Relaxed structures from a DFT study of interstitial O in amorphous Ga2O3

They can include metastable forms and reference structures, such as a clean host or a free molecule. Learned potentials proposed many of the starting structures, and made any amorphous part.

A periodic cell (Ga72O109, charge -2), relaxed in HSE06:
181
Lattice="12.8758 0 0 0 12.8758 0 0 0 12.8758" pbc="T T T"
O 0.059 3.063 0.025
Ga 1.122 7.712 0.133
O 1.734 0.785 0.213
O 2.979 3.461 0.158
Ga 10.955 9.41 0.159
O 7.809 6.193 0.317
O 2.553 8.993 0.379
O 1.147 11.063 0.385
Ga 11.286 2.31 0.725
O 12.543 8.64 0.83
Ga 1.538 2.458 0.889
Ga 4.739 3.141 0.95
O 2.59 6.537 0.921
Ga 3.855 7.868 0.908
O 11.982 0.506 1.035
O 10.796 4.402 0.96
O 8.273 12.085 0.996
O 4.659 1.252 1.181
Ga 6.701 7.394 1.21
Ga 6.933 10.788 1.21
O 6.351 4.053 1.3
Ga 12.247 5.466 1.268
O 7.543 9.044 1.444
O 9.506 2.098 1.504
O 10.42 9.406 1.962
Ga 1.308 10.554 2.139
Ga 8.821 0.522 2.172
Ga 2.624 5.247 2.248
O 5.576 11.456 2.241
O 4.817 8.642 2.261
O 0.769 4.881 2.391
O 3.834 3.807 2.522
O 11.427 6.692 2.456
Ga 5.491 0.394 2.621
O 11.719 2.418 2.636
Ga 11.947 8.461 2.652
O 7.167 1.159 2.844
O 1.549 2.402 2.752
Ga 7.007 4.741 2.847
O 6.259 6.444 2.765
Ga 8.842 9.221 2.849
O 2.83 11.205 2.773
Ga 11.954 0.251 2.874
O 8.84 4.734 3.022
O 0.963 8.85 3.034
Ga 9.973 3.195 3.077
Ga 4.295 10.306 3.207
O 12.82 11.416 3.163
O 10.153 12.796 3.319
Ga 0.083 3.477 3.513
Ga 10.122 6.016 3.631
O 3.271 6.377 3.567
O 8.855 7.516 3.62
O 8.048 10.66 3.6
Ga 3.158 2.506 3.79
Ga 4.924 7.353 3.848
O 4.41 1.04 3.968
O 11.159 4.404 4.071
O 6.476 3.683 4.296
O 11.434 9.086 4.419
O 9.232 2.144 4.48
O 3.751 8.845 4.527
O 12.226 0.868 4.643
Ga 7.384 2.019 4.583
Ga 1.955 8.394 4.566
O 6.245 8.4 4.746
Ga 12.587 10.486 4.788
O 4.696 11.21 4.898
Ga 10.357 0.665 5.116
Ga 7.745 7.432 5.14
O 2.266 1.411 5.156
O 3.064 3.856 5.186
Ga 7.794 11.427 5.208
O 6.921 0.275 5.274
O 0.376 3.852 5.304
Ga 3.161 5.686 5.402
O 10.74 6.48 5.366
Ga 3.624 12.793 5.358
O 5.04 6.101 5.472
O 1.708 6.913 5.593
O 1.144 9.66 5.649
Ga 5.234 9.652 5.797
Ga 0.59 0.222 5.935
Ga 11.81 4.956 5.898
O 7.827 5.698 5.881
Ga 10.598 8.235 5.866
Ga 6.262 4.584 5.978
O 9.334 12.097 5.981
O 12.078 11.659 6.098
O 2.121 12.002 6.13
Ga 1.71 2.893 6.188
O 8.795 8.56 6.155
O 6.857 10.45 6.502
O 6.902 2.652 6.57
Ga 6.302 0.823 6.909
O 10.393 1.333 6.914
O 4.538 0.422 7.056
O 0.549 1.605 7.132
O 12.692 5.999 7.237
O 4.612 8.649 7.211
Ga 1.896 10.399 7.234
O 11.296 9.108 7.303
O 10.984 4.151 7.449
O 3.158 6.069 7.386
Ga 5.046 6.833 7.562
Ga 1.379 6.967 7.553
Ga 9.336 0.004 7.682
O 5.473 4.969 7.676
Ga 8.295 6.022 7.74
O 6.96 7.352 7.733
Ga 7.592 9.134 7.657
Ga 11.692 10.863 7.818
O 2.256 3.324 7.901
O 7.672 0.628 8.106
Ga 11.034 2.473 8.187
O 9.931 6.662 8.241
O 1.454 8.72 8.211
O 3.503 10.763 8.233
O 0.568 11.321 8.209
Ga 7.825 2.642 8.348
O 7.834 4.494 8.612
Ga 11.465 5.629 8.636
Ga 3.885 12.53 8.642
O 10.525 12.001 8.735
Ga 2.79 4.852 8.768
Ga 1.283 2.029 8.856
O 8.956 9.162 8.921
Ga 10.627 8.407 8.969
Ga 4.604 9.308 9.026
O 2.266 0.425 9.213
O 9.425 2.271 9.248
O 6.448 9.856 9.165
O 1.544 6.026 9.345
O 12.346 2.145 9.407
O 6.216 2.572 9.362
Ga 5.916 4.412 9.399
O 12.036 7.343 9.549
O 4.74 7.409 9.461
O 11.698 9.932 9.707
Ga 0.521 9.067 9.825
Ga 1.004 12.085 9.802
O 5.243 12.57 9.902
O 4.031 4.312 9.977
O 12.131 4.79 10.229
Ga 7.894 9.634 10.381
O 1.588 2.984 10.51
O 1.557 10.524 10.561
Ga 0.274 6.299 10.714
Ga 10.737 11.678 10.671
O 4.209 9.72 10.834
O 8.895 11.048 10.827
Ga 5.768 1.565 10.857
O 6.384 5.45 10.871
O 12.563 12.673 10.884
Ga 12.61 3.14 10.997
Ga 5.746 7.179 10.96
Ga 9.139 1.945 11.096
O 7.364 8.052 11.128
Ga 3.298 3.168 11.229
O 9.858 5.901 11.164
O 1.1 7.955 11.178
Ga 5.189 11.226 11.167
O 3.938 1.416 11.253
O 7.401 0.981 11.421
O 9.868 0.322 11.57
O 10.812 2.784 11.727
O 8.413 3.523 11.914
Ga 8.811 7.132 11.907
O 9.828 8.604 11.933
O 5.497 3.178 12.035
Ga 2.581 10.358 12.049
Ga 8.237 12.3 11.991
Ga 9.998 4.454 12.158
O 6.667 11.007 12.212
Ga 6.908 4.442 12.4
O 11.316 11.041 12.376
O 3.86 11.659 12.434
O 0.158 6.106 12.633
Ga 12.759 12.252 12.695
Ga 3.469 0.495 12.811
O 5.299 7.355 12.792
